Relaxed structures: P6/mmm YCu5(10-10) on Pnma NiSi(111)

4 cells of YCu5(10-10) on 2 of NiSi(111), with [1-21-3] along [1-10]; the film is strained by −0.3% and −4.9% in the plane and +2.9% along its normal. The learned potential PET-MAD placed the film on the substrate, for up to three pairs of terminations. DFT then relaxed up to 6 Å on each side of the interface, with the rest of the substrate held and the rest of the film rigid, and the same atoms of each slab alone.

The interface (60 Cu, 40 Ni, 40 Si and 12 Y atoms), relaxed in r2SCAN+rVV10:
152
Lattice="6.0976 0 0 2.4637 12.4527 0 0 0 38.4" pbc="T T F"
Ni 2.74 0.942 6.946
Ni 7.02 7.168 6.946
Si 4.907 1.406 7.236
Si 3.09 7.633 7.236
Si 6.986 5.046 7.422
Si 5.169 11.272 7.422
Si 3.219 4.424 7.565
Ni 4.796 6.068 7.555
Si 7.499 10.65 7.565
Ni 2.979 12.294 7.555
Ni 5.401 3.553 7.817
Ni 3.584 9.779 7.817
Si 1.106 2.139 7.892
Si 5.387 8.365 7.892
Ni 3.313 2.45 8.754
Ni 7.594 8.677 8.754
Ni 2.422 6.186 8.963
Ni 6.703 12.412 8.963
Si 0.356 0.308 9.714
Si 4.637 6.534 9.714
Ni 6.357 5 9.861
Ni 4.54 11.226 9.861
Si 4.959 3.247 10.072
Si 2.502 4.207 10.076
Si 3.142 9.473 10.072
Si 6.783 10.433 10.076
Ni 1.093 2.459 10.245
Ni 5.373 8.685 10.245
Si 2.802 0.918 10.434
Si 7.083 7.145 10.434
Ni 5.034 1.245 11.188
Ni 3.217 7.471 11.188
Ni 4.192 4.991 11.452
Ni 2.376 11.217 11.452
Si 6.433 5.287 12.159
Si 4.616 11.514 12.159
Ni 2.044 3.76 12.37
Ni 6.324 9.986 12.37
Si 0.635 1.997 12.513
Si 4.916 8.223 12.513
Si 4.292 3 12.573
Si 2.475 9.226 12.573
Ni 2.884 1.237 12.716
Ni 7.164 7.463 12.716
Si 2.776 5.936 12.927
Si 7.056 12.162 12.927
Ni 0.748 0.006 13.65
Ni 5.024 6.24 13.64
Ni 6.006 3.759 13.861
Ni 4.176 9.989 13.912
Si 2.136 4.043 14.65
Si 6.373 10.34 14.73
Ni 2.002 8.787 14.792
Ni 3.851 2.485 14.915
Si 6.097 1.751 14.976
Si 6.687 7.064 15.009
Si 2.419 0.737 15.1
Si 4.234 7.984 15.067
Ni 4.673 0.007 15.228
Ni 2.837 6.226 15.227
Si 4.543 4.663 15.261
Si 2.822 10.986 15.422
Ni 6.768 5.072 16.032
Ni 1.604 2.56 16.365
Ni 5.884 8.737 16.399
Ni 5.065 11.304 16.404
Si 2.037 9.158 17.012
Ni 5.569 1.512 17.193
Si 3.811 2.926 17.261
Ni 4.373 5.194 17.352
Ni 3.687 7.579 17.368
Si 1.74 0.66 17.649
Si 2.152 5.946 17.62
Ni 2.752 11.361 17.655
Si 6.13 3.788 17.773
Si 5.892 6.806 17.779
Si 4.336 9.649 17.929
Si 6.725 12.354 17.948
Ni 6.551 10.144 18.256
Ni 2.207 3.828 18.459
Cu 3.188 1.734 19.443
Y 1.704 8.2 19.725
Cu 6.955 5.296 19.764
Cu 4.739 8.349 19.821
Y 6.277 1.865 19.874
Cu 7.955 11.282 19.942
Y 4.033 5.25 19.993
Y 4.91 11.443 20.068
Cu 2.082 3.548 21.107
Cu 4.416 0.487 21.422
Cu 5.864 6.788 21.384
Cu 3.234 9.775 21.483
Cu 4.173 2.832 21.962
Cu 6.081 4.357 22.024
Cu 1.838 5.871 22.042
Cu 3.653 7.456 22.047
Cu 2.312 1.3 22.052
Cu 5.419 9.054 22.122
Cu 2.933 12.154 22.109
Cu 7.217 10.605 22.163
Cu 6.277 2.042 22.789
Cu 3.952 5.129 22.841
Cu 7.588 8.241 22.768
Cu 5.081 11.39 22.909
Y 2.065 3.583 24.235
Cu 1.42 0.506 24.295
Y 4.489 0.478 24.317
Cu 5.12 3.58 24.283
Cu 2.688 6.69 24.275
Y 5.75 6.695 24.297
Y 3.287 9.789 24.329
Cu 6.342 9.792 24.309
Cu 6.324 2.028 25.787
Cu 3.891 5.141 25.787
Cu 7.556 8.255 25.787
Cu 5.123 11.368 25.787
Cu 2.358 1.251 26.512
Cu 4.191 2.807 26.511
Cu 6.023 4.364 26.512
Cu 1.758 5.92 26.511
Cu 3.59 7.477 26.512
Cu 5.423 9.034 26.511
Cu 7.255 10.59 26.512
Cu 2.99 12.147 26.511
Cu 4.491 0.472 27.2
Cu 2.058 3.585 27.2
Cu 5.723 6.698 27.2
Cu 3.29 9.812 27.2
Cu 3.275 2.029 28.686
Y 6.323 2.031 28.748
Y 3.89 5.144 28.748
Cu 6.939 5.142 28.686
Cu 4.506 8.256 28.686
Y 7.554 8.257 28.748
Y 5.122 11.37 28.748
Cu 8.171 11.369 28.686
Cu 4.489 0.472 30.305
Cu 2.057 3.585 30.305
Cu 5.721 6.698 30.305
Cu 3.288 9.812 30.305
Cu 2.332 1.229 30.806
Cu 4.212 2.824 30.812
Cu 5.997 4.343 30.806
Cu 1.779 5.937 30.812
Cu 3.564 7.456 30.806
Cu 5.444 9.05 30.812
Cu 7.229 10.569 30.806
Cu 3.011 12.163 30.812
Cu 6.321 2.028 31.53
Cu 3.888 5.141 31.53
Cu 7.553 8.254 31.53
Cu 5.12 11.367 31.53

The strained slab of P6/mmm YCu5(10-10) alone (60 Cu and 12 Y atoms), relaxed in r2SCAN+rVV10:
72
Lattice="6.0976 0 0 2.4637 12.4527 0 0 0 25.6" pbc="T T F"
Cu 3.261 2.017 7.026
Y 6.311 2.014 6.981
Y 3.879 5.128 6.981
Cu 6.928 5.132 7.026
Cu 4.496 8.245 7.026
Y 7.544 8.242 6.98
Y 5.112 11.353 6.979
Cu 8.158 11.357 7.026
Cu 4.476 0.461 8.447
Cu 2.045 3.575 8.447
Cu 5.71 6.688 8.448
Cu 3.277 9.802 8.447
Cu 2.338 1.232 9.171
Cu 4.185 2.805 9.168
Cu 6.003 4.345 9.168
Cu 1.752 5.918 9.169
Cu 3.571 7.458 9.167
Cu 5.417 9.031 9.169
Cu 7.236 10.571 9.169
Cu 2.983 12.146 9.167
Cu 6.31 2.019 9.889
Cu 3.878 5.132 9.889
Cu 7.543 8.245 9.888
Cu 5.109 11.358 9.887
Cu 1.429 0.461 11.381
Y 4.479 0.461 11.369
Y 2.046 3.575 11.369
Cu 5.095 3.575 11.381
Cu 2.662 6.689 11.381
Y 5.711 6.689 11.369
Y 3.278 9.801 11.368
Cu 6.327 9.802 11.381
Cu 6.311 2.019 12.861
Cu 3.878 5.132 12.861
Cu 7.543 8.245 12.861
Cu 5.11 11.358 12.861
Cu 2.345 1.241 13.586
Cu 4.178 2.797 13.585
Cu 6.01 4.354 13.586
Cu 1.745 5.911 13.585
Cu 3.577 7.468 13.586
Cu 5.41 9.024 13.585
Cu 7.242 10.581 13.586
Cu 2.977 12.137 13.585
Cu 4.479 0.462 14.274
Cu 2.046 3.575 14.274
Cu 5.71 6.689 14.274
Cu 3.278 9.802 14.274
Cu 3.262 2.019 15.76
Y 6.31 2.021 15.822
Y 3.877 5.134 15.822
Cu 6.927 5.133 15.76
Cu 4.494 8.246 15.76
Y 7.542 8.247 15.822
Y 5.109 11.361 15.822
Cu 8.159 11.359 15.76
Cu 4.477 0.462 17.38
Cu 2.044 3.575 17.38
Cu 5.709 6.689 17.38
Cu 3.276 9.802 17.38
Cu 2.319 1.22 17.88
Cu 4.199 2.814 17.886
Cu 5.984 4.333 17.88
Cu 1.766 5.927 17.886
Cu 3.551 7.446 17.88
Cu 5.431 9.04 17.886
Cu 7.216 10.559 17.88
Cu 2.998 12.153 17.886
Cu 6.308 2.018 18.604
Cu 3.875 5.131 18.604
Cu 7.54 8.244 18.604
Cu 5.107 11.357 18.604

The interface (60 Cu, 40 Ni, 40 Si and 12 Y atoms), relaxed in r2SCAN+rVV10:
152
Lattice="6.0976 0 0 2.4637 12.4527 0 0 0 38.4" pbc="T T F"
Si 3.081 2.707 6.998
Si 7.362 8.934 6.998
Si 0.781 0.235 7.179
Ni 4.714 1.145 7.19
Si 1.303 5.717 7.167
Si 5.062 6.461 7.179
Ni 2.897 7.371 7.19
Si 5.584 11.944 7.167
Ni 3.524 4.868 7.44
Ni 7.805 11.094 7.44
Si 5.37 3.432 7.569
Si 3.553 9.659 7.569
Ni 1.428 3.71 8.306
Ni 5.708 9.936 8.306
Ni 2.388 1.226 8.627
Ni 6.668 7.452 8.627
Si 4.646 1.576 9.371
Si 2.829 7.802 9.371
Ni 0.241 0.023 9.539
Ni 4.521 6.249 9.539
Si 3.125 4.47 9.686
Si 6.778 5.456 9.721
Si 7.406 10.696 9.686
Si 4.961 11.682 9.721
Ni 5.377 3.718 9.937
Ni 3.56 9.944 9.937
Si 0.983 2.192 10.084
Si 5.264 8.418 10.084
Ni 3.217 2.489 10.857
Ni 7.498 8.715 10.857
Ni 4.185 0.007 11.091
Ni 2.368 6.234 11.091
Si 0.335 0.31 11.819
Si 4.616 6.536 11.819
Ni 6.324 5.009 12.03
Ni 4.508 11.235 12.03
Si 4.916 3.246 12.173
Si 2.475 4.249 12.232
Si 3.099 9.472 12.173
Si 6.756 10.476 12.232
Ni 1.067 2.486 12.376
Ni 5.347 8.712 12.376
Si 2.776 0.959 12.587
Si 7.056 7.185 12.587
Ni 5.014 1.265 13.27
Ni 3.208 7.498 13.324
Ni 2.388 11.22 13.533
Ni 4.174 5.006 13.582
Si 6.415 5.334 14.326
Si 4.587 11.487 14.344
Ni 2.038 3.793 14.515
Ni 6.307 9.974 14.472
Si 0.645 2.014 14.625
Si 4.258 3.006 14.731
Si 4.878 8.242 14.737
Si 2.48 9.267 14.789
Ni 2.88 1.226 14.915
Ni 7.152 7.509 14.853
Si 7.052 12.155 14.925
Si 2.78 5.981 15.101
Ni 0.731 0.021 15.801
Ni 5.005 6.246 15.872
Ni 5.949 3.793 16.002
Ni 4.149 9.986 16.177
Si 6.432 10.452 16.726
Si 2.128 4.105 16.795
Si 5.937 1.778 16.987
Ni 3.804 2.641 17.044
Ni 4.48 0.163 17.072
Si 6.692 7.192 17.116
Ni 2.032 8.922 17.078
Si 2.278 1.037 17.373
Ni 2.774 6.26 17.382
Si 4.129 7.96 17.41
Si 4.57 4.755 17.703
Si 2.598 11.153 17.674
Ni 6.72 5.165 17.991
Ni 4.933 11.445 18.093
Ni 5.808 8.988 18.23
Ni 1.164 2.715 18.409
Cu 7.072 10.45 19.609
Y 5.045 0.984 19.704
Cu 3.321 7.172 19.707
Cu 1.995 0.837 19.762
Cu 5.652 4.082 19.827
Y 2.691 4.242 19.856
Y 6.375 7.062 19.943
Y 3.865 10.033 19.971
Cu 0.838 2.493 21.179
Cu 5.714 11.816 21.235
Cu 4.489 5.617 21.446
Cu 1.994 8.699 21.402
Cu 1.131 0.156 22.023
Cu 2.946 1.715 21.965
Cu 4.785 3.243 21.993
Cu 2.341 6.391 22.031
Cu 6 9.523 22.022
Cu 7.848 11.065 21.972
Cu 6.623 4.794 22.074
Cu 4.161 7.928 22.056
Cu 5.081 0.927 22.698
Cu 2.665 4.044 22.785
Cu 6.302 7.165 22.816
Cu 3.86 10.278 22.821
Y 0.812 2.475 24.215
Cu 3.867 2.469 24.229
Cu 5.08 8.714 24.248
Cu 2.646 11.846 24.24
Y 5.709 11.846 24.215
Cu 1.445 5.606 24.251
Y 4.496 5.573 24.295
Y 2.031 8.728 24.293
Cu 5.076 0.932 25.739
Cu 2.643 4.045 25.739
Cu 6.308 7.159 25.739
Cu 3.875 10.272 25.739
Cu 1.11 0.155 26.465
Cu 2.943 1.711 26.463
Cu 4.775 3.268 26.465
Cu 6.608 4.824 26.463
Cu 2.342 6.381 26.465
Cu 4.175 7.938 26.463
Cu 6.007 9.495 26.465
Cu 7.84 11.051 26.463
Cu 0.811 2.489 27.152
Cu 4.475 5.602 27.152
Cu 2.043 8.716 27.152
Cu 5.707 11.829 27.152
Cu 2.027 0.933 28.638
Cu 5.692 4.046 28.638
Cu 3.259 7.16 28.638
Cu 6.923 10.273 28.638
Y 5.075 0.935 28.7
Y 2.642 4.048 28.7
Y 6.307 7.161 28.7
Y 3.874 10.274 28.7
Cu 0.809 2.489 30.258
Cu 4.474 5.602 30.258
Cu 2.041 8.716 30.258
Cu 5.705 11.829 30.258
Cu 1.084 0.133 30.758
Cu 2.964 1.728 30.764
Cu 4.749 3.247 30.758
Cu 6.629 4.841 30.764
Cu 2.316 6.36 30.758
Cu 4.196 7.954 30.764
Cu 5.981 9.473 30.758
Cu 7.86 11.067 30.764
Cu 5.073 0.932 31.482
Cu 2.64 4.045 31.482
Cu 6.305 7.158 31.482
Cu 3.872 10.271 31.482

The interface (60 Cu, 40 Ni, 40 Si and 12 Y atoms), relaxed in r2SCAN+rVV10:
152
Lattice="6.0976 0 0 2.4637 12.4527 0 0 0 38.4" pbc="T T F"
Ni 1.601 3.507 6.756
Ni 5.882 9.733 6.756
Ni 2.669 1.095 7.152
Ni 6.949 7.321 7.152
Si 4.823 1.474 7.516
Si 3.006 7.7 7.516
Si 6.86 5.252 7.816
Si 5.043 11.479 7.816
Si 3.239 4.412 7.87
Ni 4.702 6.112 7.884
Si 7.52 10.638 7.87
Ni 2.885 12.338 7.884
Ni 5.396 3.598 8.171
Ni 3.579 9.825 8.171
Si 1.026 2.068 8.307
Si 5.306 8.295 8.307
Ni 3.312 2.448 9.108
Ni 7.593 8.675 9.108
Ni 2.393 6.184 9.236
Ni 6.674 12.41 9.236
Si 0.337 0.284 10.073
Si 4.617 6.51 10.073
Ni 6.358 5.004 10.212
Ni 4.541 11.231 10.212
Si 4.96 3.248 10.408
Si 2.504 4.221 10.402
Si 3.143 9.474 10.408
Si 6.785 10.447 10.402
Ni 1.095 2.46 10.581
Ni 5.375 8.687 10.581
Si 2.808 0.916 10.771
Si 7.089 7.143 10.771
Ni 5.029 1.247 11.527
Ni 3.212 7.473 11.527
Ni 4.19 4.987 11.795
Ni 2.373 11.213 11.795
Si 6.433 5.287 12.501
Si 4.616 11.514 12.501
Ni 2.044 3.76 12.712
Ni 6.324 9.986 12.712
Si 0.635 1.997 12.855
Si 4.292 3 12.915
Si 4.916 8.223 12.855
Si 2.475 9.226 12.915
Ni 2.884 1.237 13.058
Ni 7.164 7.463 13.058
Si 2.761 5.924 13.291
Si 7.048 12.156 13.311
Ni 0.744 0.007 13.993
Ni 5.025 6.249 13.977
Ni 6.005 3.762 14.183
Ni 4.185 9.989 14.239
Si 2.12 4.025 15.004
Ni 2.018 8.79 15.145
Si 6.37 10.318 15.101
Si 6.097 1.762 15.32
Ni 3.847 2.474 15.296
Si 2.418 0.726 15.448
Si 6.68 7.085 15.367
Si 4.241 7.993 15.429
Ni 4.68 0 15.601
Si 4.521 4.646 15.556
Ni 2.821 6.216 15.563
Si 2.825 10.964 15.743
Ni 6.733 5.07 16.35
Ni 1.613 2.576 16.746
Ni 5.899 8.759 16.827
Ni 5.106 11.292 16.781
Si 1.967 9.254 17.393
Ni 5.555 1.552 17.513
Ni 4.347 5.217 17.614
Ni 3.614 7.546 17.642
Si 3.729 2.972 17.712
Ni 2.834 11.404 17.93
Si 1.833 0.679 17.98
Si 2.133 5.809 17.961
Si 6.129 3.799 18.104
Si 5.872 6.778 18.073
Si 4.25 9.58 18.235
Si 6.837 12.219 18.159
Cu 3.265 1.738 19.744
Cu 7.04 4.925 19.994
Cu 4.639 8.067 20.002
Y 7.681 8.053 19.951
Y 6.328 1.756 20.131
Cu 8.022 11.169 20.114
Y 3.972 4.912 20.185
Y 5.037 11.308 20.218
Cu 2.093 3.331 21.561
Cu 5.824 6.534 21.551
Cu 3.286 9.587 21.597
Cu 4.492 0.276 21.658
Cu 4.221 2.594 22.2
Cu 1.824 5.693 22.228
Cu 3.647 7.25 22.237
Cu 2.367 1.05 22.273
Cu 6.074 4.162 22.272
Cu 5.443 8.834 22.254
Cu 7.253 10.37 22.291
Cu 2.992 11.921 22.322
Cu 6.338 1.82 23.028
Cu 3.933 4.916 23.045
Cu 7.596 8.034 22.959
Cu 5.135 11.159 23.084
Cu 1.46 0.272 24.505
Y 4.51 0.268 24.528
Y 2.075 3.391 24.497
Cu 5.132 3.367 24.485
Cu 2.7 6.486 24.474
Y 5.758 6.49 24.484
Y 3.311 9.575 24.499
Cu 6.368 9.576 24.491
Cu 6.349 1.813 25.988
Cu 3.916 4.926 25.988
Cu 7.581 8.039 25.988
Cu 5.148 11.152 25.988
Cu 2.383 1.035 26.714
Cu 4.216 2.592 26.712
Cu 6.048 4.149 26.714
Cu 1.783 5.705 26.712
Cu 3.615 7.262 26.714
Cu 5.448 8.818 26.712
Cu 7.28 10.375 26.714
Cu 3.015 11.931 26.712
Cu 4.516 0.256 27.402
Cu 2.083 3.37 27.402
Cu 5.748 6.483 27.402
Cu 3.315 9.596 27.402
Cu 3.3 1.814 28.888
Y 6.348 1.815 28.949
Y 3.915 4.928 28.949
Cu 6.964 4.927 28.888
Cu 4.531 8.04 28.888
Y 7.579 8.041 28.949
Y 5.147 11.155 28.949
Cu 8.196 11.153 28.888
Cu 4.514 0.256 30.507
Cu 2.082 3.37 30.507
Cu 5.746 6.483 30.507
Cu 3.313 9.596 30.507
Cu 2.357 1.014 31.008
Cu 4.237 2.608 31.013
Cu 6.022 4.127 31.008
Cu 1.804 5.721 31.013
Cu 3.589 7.24 31.008
Cu 5.468 8.835 31.013
Cu 7.254 10.353 31.008
Cu 3.036 11.948 31.013
Cu 6.346 1.812 31.732
Cu 3.913 4.925 31.732
Cu 7.578 8.039 31.732
Cu 5.145 11.152 31.732
